Monoclinic HfZn3AlGa2 from first principles

This crystal was built from HfZn3Ga3 (R-3m; itself a constructed crystal) by replacing 33.3% of the Ga by Al in an ordered pattern.

Structure relaxed by r2SCAN in our DFT code. Relaxed separately: the hybrid HSE06 (our DFT code), the machine-learned potential SevenNet-0 and the hybrid HSEsol (our DFT code).

Computing times, on virtual CPUs of a shared AMD EPYC server
Method | k-points | One run
r2SCAN (our DFT code) | 8×8×8 | 1.9 min on 1 CPU
r2SCAN (GPAW) | 8×8×8 | not given
OFR2 (VASP) | 8×8×8 | not given
r2SCAN+SOC (our DFT code) | 8×8×8 | 2.6 min on 2 CPUs
HSEsol (our DFT code) | 7×7×7 | 72 s on 6 CPUs
HSE06 (our DFT code) | 7×7×7 | 81 s on 6 CPUs
SevenNet-0 | n/a | under 1 s on 1 CPU
One run is the wall time to compute the 7-atom cell from scratch, at fixed geometry with those k-points, plus any analysis of its bands, orbitals and charges, which differs between methods.

HSE06 tends to make a metal's bands too wide and its moments too large, so a GGA is often nearer to measurement. HSEsol tends to make a metal's bands too wide and its moments too large, so a GGA is often nearer to measurement. HSEsol is HSE06's screened hybrid on PBEsol in place of PBE. The density of states is a broadened average over interpolated bands, and can be 20% or more from the value at the Fermi level itself.

The crystal is monoclinic (C2/m). Its primitive cell in POSCAR format:
HfZn3AlGa2
1.0
2.7779 1.5603 4.6991
-2.7779 1.5603 4.6991
0 -3.185 4.721
Zn Al Ga Hf
3 1 2 1
Direct
0 0 0.5
0.5 0 0
0 0.5 0
0.5 0.5 0
0 0.5 0.5
0.5 0 0.5
0 0 0

Property | r2SCAN | HSE06 | SevenNet-0 | HSEsol
Formation energy (eV/atom) | −0.184 | −0.199 | −0.157 | n/a
Volume per atom (Å³) | 17.73 | 18.22 | 18.34 | 17.62
Bulk modulus (GPa) | 88 | 82 | 77 | 90
Density of states within 0.4 eV of E_F (states/eV per atom) | 0.27 | 0.23 | n/a | 0.23
Shear modulus (GPa) | 53 | 53 | 30 | 57
Debye temperature from elasticity (K) | 344 | 344 | 261 | 354

It has no band gap in r2SCAN. It has none in HSEsol or HSE06 either.

At 0 K, PBEsol in our DFT code finds no imaginary vibration at the zone centre. Its r2SCAN energy of mixing from HfZn3Ga3 and HfZn3Al3 in the R-3m structure is −5 meV/atom.